Relaxed structures from a DFT study of these cases:
- solid C12H28GeO4 (SMILES CC(C)[O][Ge]([O]C(C)C)([O]C(C)C)[O]C(C)C); molecular crystal, 2 formula units per primitive cell
- gaseous C12H28GeO4 (SMILES CC(C)[O][Ge]([O]C(C)C)([O]C(C)C)[O]C(C)C); 2 formula units per primitive cell

They can include metastable forms, forms that only their symmetry keeps from distorting, and reference structures, such as a clean host or a free molecule. Many lattices were held, and may come from another functional.

The crystal (C12H28GeO4), relaxed in rev-vdW-DF2 with the lattice free:
{"group": "I4_1/a", "origin": 2, "cell": {"a": 8.057, "c": 24.412}, "sites": [["C", "16f", 0.1119, 0.0072, 0.4145], ["C", "16f", 0.1637, 0.0251, 0.2496], ["C", "16f", 0.1851, 0.0271, 0.1877], ["Ge", "4a", 0, 0.25, 0.125], ["H", "16f", 0.013, 0.0972, 0.424], ["H", "16f", 0.0761, 0.4262, 0.7386], ["H", "16f", 0.0766, 0.386, 0.5681], ["H", "16f", 0.1053, 0.3636, 0.9859], ["H", "16f", 0.1201, 0.494, 0.6303], ["H", "16f", 0.1253, 0.0252, 0.9261], ["H", "16f", 0.2172, 0.497, 0.2294], ["O", "16f", 0.024, 0.0644, 0.1632]]}

A free molecule (12 C, 1 Ge, 28 H and 4 O atoms), relaxed in rev-vdW-DF2:
45
pbc="F F F"
H 2.137 0.544 3.399
H 3.311 1.623 2.592
H 2.787 0.116 1.788
H 1.59 3.582 2.801
H -0.042 3.363 2.106
H 0.424 2.476 3.583
H -2.308 1.036 -3.165
H -3.657 1.566 -2.118
H -2.804 0.036 -1.765
H -2.393 3.818 -1.703
H -0.73 3.756 -1.049
H -1.046 3.254 -2.733
H 3.349 -0.115 -2.277
H 2.485 -0.835 -3.667
H 1.75 0.522 -2.765
H 2.633 -3.169 -2.495
H 1.966 -3.341 -0.846
H 3.474 -2.42 -1.107
H -3.178 -1.465 2.043
H -2.139 -2.355 3.193
H -1.733 -0.674 2.742
H -1.83 -4.231 1.397
H -1.194 -3.778 -0.211
H -2.852 -3.309 0.256
H 1.63 2.082 0.786
H -2.054 1.83 -0.205
H 0.681 -1.634 -2.115
H -0.257 -2.278 1.535
O 0.185 0.78 1.582
O -0.394 1.144 -1.296
O 1.546 -0.766 -0.408
O -1.338 -1.158 0.122
C 2.457 0.948 2.426
C 0.788 2.851 2.614
C -2.676 1.067 -2.127
C -1.45 3.249 -1.709
C 2.356 -0.39 -2.667
C 2.486 -2.656 -1.532
C -2.138 -1.625 2.368
C -1.824 -3.444 0.627
C 1.304 1.695 1.771
C -1.685 1.819 -1.25
C 1.685 -1.378 -1.724
C -1.304 -2.136 1.202
Ge 0 0 0

A free molecule (12 C, 1 Ge, 28 H and 4 O atoms), relaxed in rev-vdW-DF2:
45
pbc="F F F"
H 1.94 -1.454 -3.264
H 3.121 -2.372 -2.284
H 2.689 -0.701 -1.823
H 1.335 -4.252 -1.957
H -0.253 -3.812 -1.263
H 0.165 -3.308 -2.924
H -2.222 -0.102 3.404
H -3.678 -0.706 2.561
H -2.706 0.604 1.831
H -1.049 -3.382 1.91
H -1.213 -2.486 3.445
H -2.668 -3.116 2.619
H 3.787 2.032 0.705
H 3.806 1.815 2.479
H 3.949 0.396 1.404
H 1.505 3.038 2.634
H 0.142 2.437 1.654
H 1.521 3.246 0.857
H -2.865 3.067 -1.164
H -3.013 2.567 -2.874
H -3.607 1.495 -1.574
H -0.323 3.372 -1.452
H -0.437 2.868 -3.165
H 0.662 2.01 -2.053
H 1.523 -2.332 -0.348
H -2.227 -1.56 0.698
H 1.642 0.551 2.337
H -1.42 0.675 -2.448
O 0.08 -1.189 -1.361
O -0.446 -0.833 1.543
O 1.615 0.609 0.25
O -1.309 1.08 -0.402
C 2.298 -1.641 -2.239
C 0.566 -3.465 -1.911
C -2.654 -0.326 2.416
C -1.675 -2.666 2.462
C 3.466 1.376 1.529
C 1.236 2.566 1.676
C -2.817 2.208 -1.852
C -0.318 2.504 -2.132
C 1.158 -2.169 -1.381
C -1.796 -1.358 1.698
C 1.953 1.23 1.523
C -1.45 1.55 -1.772
Ge -0.011 -0.063 0.006
